Relaxed structures from a DFT study of SiMe3(NEt2) adsorbed on Co(0001), with a full layer of H in fcc hollows

They can include metastable forms and reference structures, such as a clean host or a free molecule. Learned potentials proposed many of the starting structures, and made any amorphous part.

A slab (C7Co64H35NSi, net moment 115.7 μB), relaxed in r2SCAN+rVV10 with the first 32 atoms held:
108
Lattice="9.8533 0 0 -4.9267 8.5332 0 0 0 28" pbc="T T F"
Co 0 1.422 5
Co 2.463 1.422 5
Co 4.927 1.422 5
Co 7.39 1.422 5
Co -1.232 3.555 5
Co 1.232 3.555 5
Co 3.695 3.555 5
Co 6.158 3.555 5
Co -2.463 5.689 5
Co 0 5.689 5
Co 2.463 5.689 5
Co 4.927 5.689 5
Co -3.695 7.822 5
Co -1.232 7.822 5
Co 1.232 7.822 5
Co 3.695 7.822 5
Co 1.232 0.711 7.001
Co 3.695 0.711 7.001
Co 6.158 0.711 7.001
Co 8.622 0.711 7.001
Co 0 2.844 7.001
Co 2.463 2.844 7.001
Co 4.927 2.844 7.001
Co 7.39 2.844 7.001
Co -1.232 4.978 7.001
Co 1.232 4.978 7.001
Co 3.695 4.978 7.001
Co 6.158 4.978 7.001
Co -2.463 7.111 7.001
Co 0 7.111 7.001
Co 2.463 7.111 7.001
Co 4.927 7.111 7.001
Co -0.024 1.436 9.05
Co 2.44 1.435 9.053
Co 4.902 1.436 9.052
Co 7.365 1.436 9.052
Co -1.256 3.571 9.052
Co 1.207 3.57 9.05
Co 3.67 3.571 9.052
Co 6.134 3.57 9.052
Co -2.488 5.703 9.055
Co -0.026 5.703 9.056
Co 2.439 5.703 9.054
Co 4.902 5.702 9.055
Co -3.72 7.835 9.055
Co -1.256 7.835 9.055
Co 1.207 7.834 9.056
Co 3.671 7.835 9.053
Co 1.214 0.723 11.027
Co 3.672 0.723 11.043
Co 6.134 0.717 11.03
Co 8.591 0.728 11.031
Co -0.028 2.861 11.034
Co 2.442 2.855 11.024
Co 4.897 2.864 11.032
Co 7.372 2.858 11.025
Co -1.254 4.99 11.035
Co 1.204 4.995 11.035
Co 3.676 4.993 11.037
Co 6.131 4.992 11.043
Co -2.49 7.125 11.043
Co -0.022 7.124 11.039
Co 2.441 7.125 11.045
Co 4.904 7.116 11.034
H 9.83 0.005 11.93
H 6.13 2.146 11.929
H 1.201 2.151 11.941
H 2.443 4.282 11.941
H 2.449 0.012 11.97
H 4.905 0.013 11.968
H 7.371 0.013 11.969
H 3.681 2.141 11.959
H 8.608 2.147 11.962
H -0.014 4.273 11.963
H 4.906 4.275 11.975
H 7.364 4.275 11.956
H -1.254 6.412 11.961
H 1.213 6.409 11.97
H 3.673 6.412 11.971
H 6.14 6.412 11.975
H 7.079 2.073 13.956
H 9.086 0.801 14.098
H 0.974 0.909 14.064
H 2.438 2.599 14.093
H -1.251 4.798 14.12
H 1.648 4.15 14.385
C 0.109 0.904 14.744
C 2.174 3.323 14.867
C 6.987 2.111 15.043
H 5.208 7.302 15.054
C -1.352 4.772 15.208
H 6.055 2.636 15.27
H 3.106 3.704 15.294
H 6.884 1.085 15.407
N 0.033 2.174 15.44
H -2.255 5.33 15.475
H -0.499 5.311 15.63
C -4.727 8.213 15.654
Si -1.433 3.008 15.833
C 1.299 2.688 15.944
H 4.238 8.134 16.283
H -3.853 8.263 16.306
H 1.86 1.889 16.447
H 1.09 3.436 16.716
C -1.697 3.067 17.689
H 7.245 3.621 17.932
H 8.059 2.061 18.104
H -0.871 3.56 18.207

A slab (C7Co64H35NSi, net moment 115.7 μB), relaxed in r2SCAN+rVV10 with the first 32 atoms held:
108
Lattice="9.8533 0 0 -4.9267 8.5332 0 0 0 28" pbc="T T F"
Co 0 1.422 5
Co 2.463 1.422 5
Co 4.927 1.422 5
Co 7.39 1.422 5
Co -1.232 3.555 5
Co 1.232 3.555 5
Co 3.695 3.555 5
Co 6.158 3.555 5
Co -2.463 5.689 5
Co 0 5.689 5
Co 2.463 5.689 5
Co 4.927 5.689 5
Co -3.695 7.822 5
Co -1.232 7.822 5
Co 1.232 7.822 5
Co 3.695 7.822 5
Co 1.232 0.711 7.001
Co 3.695 0.711 7.001
Co 6.158 0.711 7.001
Co 8.622 0.711 7.001
Co 0 2.844 7.001
Co 2.463 2.844 7.001
Co 4.927 2.844 7.001
Co 7.39 2.844 7.001
Co -1.232 4.978 7.001
Co 1.232 4.978 7.001
Co 3.695 4.978 7.001
Co 6.158 4.978 7.001
Co -2.463 7.111 7.001
Co 0 7.111 7.001
Co 2.463 7.111 7.001
Co 4.927 7.111 7.001
Co -0.024 1.436 9.053
Co 2.437 1.436 9.053
Co 4.901 1.436 9.051
Co 7.366 1.436 9.052
Co -1.257 3.57 9.052
Co 1.207 3.571 9.053
Co 3.669 3.57 9.051
Co 6.133 3.571 9.052
Co -2.488 5.704 9.055
Co -0.026 5.702 9.054
Co 2.437 5.703 9.054
Co 4.902 5.703 9.054
Co -3.72 7.836 9.056
Co -1.256 7.835 9.054
Co 1.207 7.835 9.052
Co 3.67 7.835 9.054
Co 1.208 0.726 11.046
Co 3.664 0.724 11.027
Co 6.136 0.73 11.028
Co 8.601 0.719 11.025
Co -0.017 2.862 11.033
Co 2.434 2.854 11.03
Co 4.909 2.856 11.032
Co 7.356 2.858 11.032
Co -1.255 4.99 11.04
Co 1.203 4.996 11.037
Co 3.672 4.996 11.03
Co 6.136 4.992 11.033
Co -2.486 7.127 11.041
Co -0.024 7.117 11.036
Co 2.438 7.121 11.042
Co 4.9 7.125 11.041
H 4.901 0.007 11.934
H 7.367 0.01 11.95
H 3.677 2.149 11.943
H 8.601 2.149 11.927
H 2.44 4.279 11.942
H 2.443 0.013 11.972
H 9.835 0.011 11.968
H 1.208 2.144 11.973
H 6.136 2.146 11.973
H -0.023 4.277 11.969
H 4.905 4.276 11.95
H 7.374 4.275 11.958
H -1.255 6.41 11.969
H 1.212 6.415 11.974
H 3.674 6.411 11.972
H 6.137 6.414 11.96
H 3.589 3.586 13.953
H 5.961 0.422 14.128
H 8.136 0.951 14.12
H 4.498 1.372 14.101
H 6.397 4.941 14.127
H -1.429 2.673 14.38
C 5.254 0.96 14.776
C 8.353 1.704 14.881
C 3.534 3.67 15.04
C 6.307 4.973 15.216
H -0.815 7.69 15.155
H -0.526 1.464 15.316
H 3.074 4.636 15.267
N 5.943 2.054 15.435
H 2.86 2.891 15.403
H 5.899 5.95 15.491
H -2.536 4.913 15.631
C -0.343 8.498 15.721
Si 5.221 3.577 15.834
C 7.268 1.736 15.953
H 3.814 0.461 16.317
H 0.377 8.05 16.409
H 7.247 0.773 16.481
H 7.538 2.482 16.709
C 5.032 3.772 17.69
H 4.602 4.746 17.937
H 4.373 3.002 18.099
H 5.989 3.699 18.211

A slab (C7Co64H35NSi, net moment 115.7 μB), relaxed in r2SCAN+rVV10 with the first 32 atoms held:
108
Lattice="9.8533 0 0 -4.9267 8.5332 0 0 0 28" pbc="T T F"
Co 0 1.422 5
Co 2.463 1.422 5
Co 4.927 1.422 5
Co 7.39 1.422 5
Co -1.232 3.555 5
Co 1.232 3.555 5
Co 3.695 3.555 5
Co 6.158 3.555 5
Co -2.463 5.689 5
Co 0 5.689 5
Co 2.463 5.689 5
Co 4.927 5.689 5
Co -3.695 7.822 5
Co -1.232 7.822 5
Co 1.232 7.822 5
Co 3.695 7.822 5
Co 1.232 0.711 7.001
Co 3.695 0.711 7.001
Co 6.158 0.711 7.001
Co 8.622 0.711 7.001
Co 0 2.844 7.001
Co 2.463 2.844 7.001
Co 4.927 2.844 7.001
Co 7.39 2.844 7.001
Co -1.232 4.978 7.001
Co 1.232 4.978 7.001
Co 3.695 4.978 7.001
Co 6.158 4.978 7.001
Co -2.463 7.111 7.001
Co 0 7.111 7.001
Co 2.463 7.111 7.001
Co 4.927 7.111 7.001
Co 2.438 1.436 9.05
Co 3.67 3.57 9.05
Co -0.027 1.437 9.054
Co 4.903 1.437 9.053
Co 7.364 1.437 9.055
Co -1.258 3.57 9.055
Co 1.204 3.571 9.052
Co 6.134 3.571 9.055
Co -2.489 5.703 9.055
Co -0.026 5.704 9.055
Co 2.438 5.704 9.053
Co 4.902 5.703 9.054
Co -3.72 7.837 9.052
Co -1.257 7.835 9.053
Co 1.206 7.837 9.055
Co 3.669 7.837 9.054
Co 1.205 0.732 11.032
Co 3.675 0.721 11.023
Co 6.133 0.726 11.044
Co 8.594 0.724 11.035
Co -0.021 2.857 11.037
Co 2.428 2.859 11.027
Co 4.908 2.862 11.03
Co 7.362 2.859 11.039
Co -1.258 4.993 11.038
Co 1.206 4.995 11.032
Co 3.671 4.991 11.03
Co 6.135 4.995 11.042
Co -2.489 7.12 11.035
Co -0.025 7.127 11.043
Co 2.437 7.128 11.037
Co 4.904 7.123 11.035
H 2.445 0.012 11.94
H 3.666 2.152 11.922
H 2.441 4.271 11.947
H 4.907 0.015 11.971
H 7.369 0.013 11.97
H 9.829 0.012 11.952
H 1.216 2.145 11.974
H 6.136 2.142 11.97
H 8.598 2.145 11.956
H -0.022 4.282 11.956
H 4.907 4.28 11.96
H 7.369 4.278 11.968
H -1.253 6.413 11.967
H 1.212 6.412 11.965
H 3.671 6.416 11.953
H 6.136 6.415 11.973
H 1.34 0.29 13.948
H 3.524 1.317 14.138
H -0.183 3.011 14.121
H 3.706 4.983 14.123
H 4.378 2.839 14.159
H 1.966 5.168 14.352
C 3.872 2.109 14.807
C 2.928 5.159 14.869
C 1.263 0.228 15.036
H 5.735 1.094 15.242
C -0.214 2.911 15.209
H 3.102 6.148 15.301
H -4.597 8.239 15.264
N 2.721 2.737 15.431
H -2.841 8.137 15.395
H -1.161 2.432 15.476
H -0.228 3.919 15.632
C 4.887 1.521 15.785
Si 1.248 1.918 15.829
C 2.945 4.08 15.947
H 4.429 0.732 16.385
H 5.273 2.282 16.467
H 3.897 4.124 16.495
H 2.169 4.307 16.687
C 1.06 1.718 17.685
H 0.111 1.235 17.932
H 1.865 1.105 18.097
H 1.078 2.679 18.205

A slab (C7Co64H35NSi, net moment 98.6 μB), relaxed in rev-vdW-DF2 with the first 32 atoms held:
108
Lattice="9.8918 0 0 -4.9459 8.5665 0 0 0 28.1092" pbc="T T F"
Co 0 1.428 5.019
Co 2.473 1.428 5.019
Co 4.946 1.428 5.019
Co 7.419 1.428 5.019
Co -1.237 3.569 5.019
Co 1.237 3.569 5.019
Co 3.709 3.569 5.019
Co 6.182 3.569 5.019
Co -2.473 5.711 5.019
Co 0 5.711 5.019
Co 2.473 5.711 5.019
Co 4.946 5.711 5.019
Co -3.709 7.853 5.019
Co -1.237 7.853 5.019
Co 1.237 7.853 5.019
Co 3.709 7.853 5.019
Co 1.237 0.714 7.028
Co 3.709 0.714 7.028
Co 6.182 0.714 7.028
Co 8.656 0.714 7.028
Co 0 2.855 7.028
Co 2.473 2.855 7.028
Co 4.946 2.855 7.028
Co 7.419 2.855 7.028
Co -1.237 4.997 7.028
Co 1.237 4.997 7.028
Co 3.709 4.997 7.028
Co 6.182 4.997 7.028
Co -2.473 7.139 7.028
Co 0 7.139 7.028
Co 2.473 7.139 7.028
Co 4.946 7.139 7.028
Co -0.001 1.428 9.046
Co 2.473 1.428 9.047
Co 4.945 1.428 9.048
Co 7.417 1.428 9.046
Co -1.238 3.571 9.046
Co 1.236 3.571 9.046
Co 3.709 3.571 9.046
Co 6.181 3.571 9.047
Co -2.474 5.712 9.049
Co -0.001 5.712 9.048
Co 2.473 5.712 9.049
Co 4.946 5.711 9.047
Co -3.71 7.852 9.048
Co -1.237 7.853 9.05
Co 1.236 7.852 9.049
Co 3.708 7.852 9.048
Co 1.237 0.715 11.027
Co 3.708 0.714 11.032
Co 6.181 0.713 11.028
Co 8.652 0.715 11.025
Co -0.002 2.859 11.025
Co 2.472 2.856 11.024
Co 4.943 2.858 11.027
Co 7.418 2.857 11.025
Co -1.237 4.998 11.03
Co 1.235 4.999 11.029
Co 3.71 4.999 11.03
Co 6.18 4.998 11.033
Co -2.475 7.14 11.033
Co -0.001 7.14 11.032
Co 2.471 7.14 11.034
Co 4.945 7.137 11.03
H -1.236 2.146 11.946
H 6.174 2.146 11.941
H 1.227 2.15 11.943
H 2.469 4.288 11.944
H 4.939 8.565 11.939
H 2.47 0.003 11.956
H 4.942 0.004 11.956
H 7.416 0.005 11.954
H 3.707 2.144 11.95
H -0.001 4.282 11.952
H 4.941 4.284 11.957
H 7.413 4.283 11.952
H -1.241 6.428 11.954
H 1.232 6.426 11.957
H 3.706 6.428 11.957
H 6.178 6.428 11.958
H 7.206 2.106 14.014
H 1.097 0.956 14.108
H 9.236 0.848 14.153
H 2.595 2.622 14.183
H -1.146 4.838 14.155
H 1.818 4.194 14.48
C 0.231 0.943 14.799
C 2.327 3.347 14.966
C 7.13 2.143 15.111
H 5.353 7.36 15.079
C -1.242 4.822 15.252
H 6.192 2.669 15.353
H 3.266 3.713 15.413
H 7.036 1.109 15.48
N 0.161 2.209 15.515
H -2.154 5.381 15.519
H -0.383 5.37 15.671
C -4.617 8.271 15.696
Si -1.321 3.053 15.894
C 1.429 2.715 16.033
H 4.383 8.181 16.335
H -3.733 8.311 16.349
H 1.982 1.904 16.544
H 1.217 3.466 16.813
C -1.577 3.123 17.76
H 7.399 3.683 18.005
H 8.217 2.111 18.182
H -0.741 3.62 18.276

A slab (C7Co64H35NSi, net moment 100.5 μB), relaxed in vdW-DF2 with the first 32 atoms held:
108
Lattice="10.2031 0 0 -5.1016 8.8362 0 0 0 28.994" pbc="T T F"
Co 0 1.472 5.178
Co 2.55 1.472 5.178
Co 5.102 1.472 5.178
Co 7.652 1.472 5.178
Co -1.276 3.681 5.178
Co 1.276 3.681 5.178
Co 3.826 3.681 5.178
Co 6.377 3.681 5.178
Co -2.55 5.891 5.178
Co 0 5.891 5.178
Co 2.55 5.891 5.178
Co 5.102 5.891 5.178
Co -3.826 8.1 5.178
Co -1.276 8.1 5.178
Co 1.276 8.1 5.178
Co 3.826 8.1 5.178
Co 1.276 0.736 7.25
Co 3.826 0.736 7.25
Co 6.377 0.736 7.25
Co 8.928 0.736 7.25
Co 0 2.945 7.25
Co 2.55 2.945 7.25
Co 5.102 2.945 7.25
Co 7.652 2.945 7.25
Co -1.276 5.155 7.25
Co 1.276 5.155 7.25
Co 3.826 5.155 7.25
Co 6.377 5.155 7.25
Co -2.55 7.363 7.25
Co 0 7.363 7.25
Co 2.55 7.363 7.25
Co 5.102 7.363 7.25
Co -0.002 1.474 9.329
Co 2.549 1.473 9.331
Co 5.098 1.474 9.333
Co 7.648 1.473 9.33
Co -1.278 3.683 9.331
Co 1.272 3.684 9.331
Co 3.824 3.684 9.332
Co 6.374 3.684 9.332
Co -2.554 5.892 9.335
Co -0.003 5.892 9.334
Co 2.548 5.892 9.334
Co 5.099 5.891 9.333
Co -3.829 8.099 9.332
Co -1.278 8.1 9.335
Co 1.273 8.1 9.334
Co 3.823 8.099 9.332
Co 1.273 0.738 11.371
Co 3.823 0.737 11.382
Co 6.372 0.737 11.377
Co 8.922 0.738 11.369
Co -0.005 2.947 11.375
Co 2.547 2.946 11.371
Co 5.097 2.948 11.379
Co 7.648 2.948 11.373
Co -1.279 5.156 11.379
Co 1.27 5.158 11.378
Co 3.824 5.157 11.381
Co 6.371 5.156 11.384
Co -2.556 7.365 11.384
Co -0.004 7.365 11.383
Co 2.546 7.364 11.383
Co 5.097 7.361 11.379
H 2.543 0.006 12.274
H 5.093 0.005 12.276
H 7.647 0.005 12.27
H 10.192 0.003 12.253
H 1.263 2.213 12.261
H 3.819 2.212 12.268
H 6.368 2.214 12.265
H 8.922 2.212 12.264
H -0.005 4.419 12.27
H 2.542 4.423 12.262
H 5.092 4.42 12.278
H 7.643 4.419 12.271
H -1.284 6.63 12.275
H 1.268 6.63 12.277
H 3.818 6.632 12.277
H 6.369 6.632 12.28
H 7.679 1.75 14.445
H 9.843 0.603 14.6
H 2.749 2.601 14.608
H -1.166 4.608 14.582
H 1.379 0.772 14.657
H 1.89 4.124 14.87
C 0.478 0.752 15.284
C 2.443 3.324 15.368
C 7.59 1.798 15.532
C -1.259 4.588 15.672
H 5.818 7.457 15.677
H 6.627 2.271 15.757
H 3.352 3.749 15.808
H 7.55 0.774 15.914
H -2.197 5.086 15.939
N 0.324 2.06 15.95
H -0.44 5.186 16.084
C -4.54 8.381 16.246
Si -1.225 2.807 16.324
C 1.577 2.658 16.46
H 4.74 8.28 16.821
H -3.71 8.486 16.949
H 2.173 1.894 16.978
H 1.327 3.408 17.217
C -1.502 2.864 18.201
H 7.758 3.364 18.441
H 8.662 1.854 18.621
H -0.705 3.406 18.717
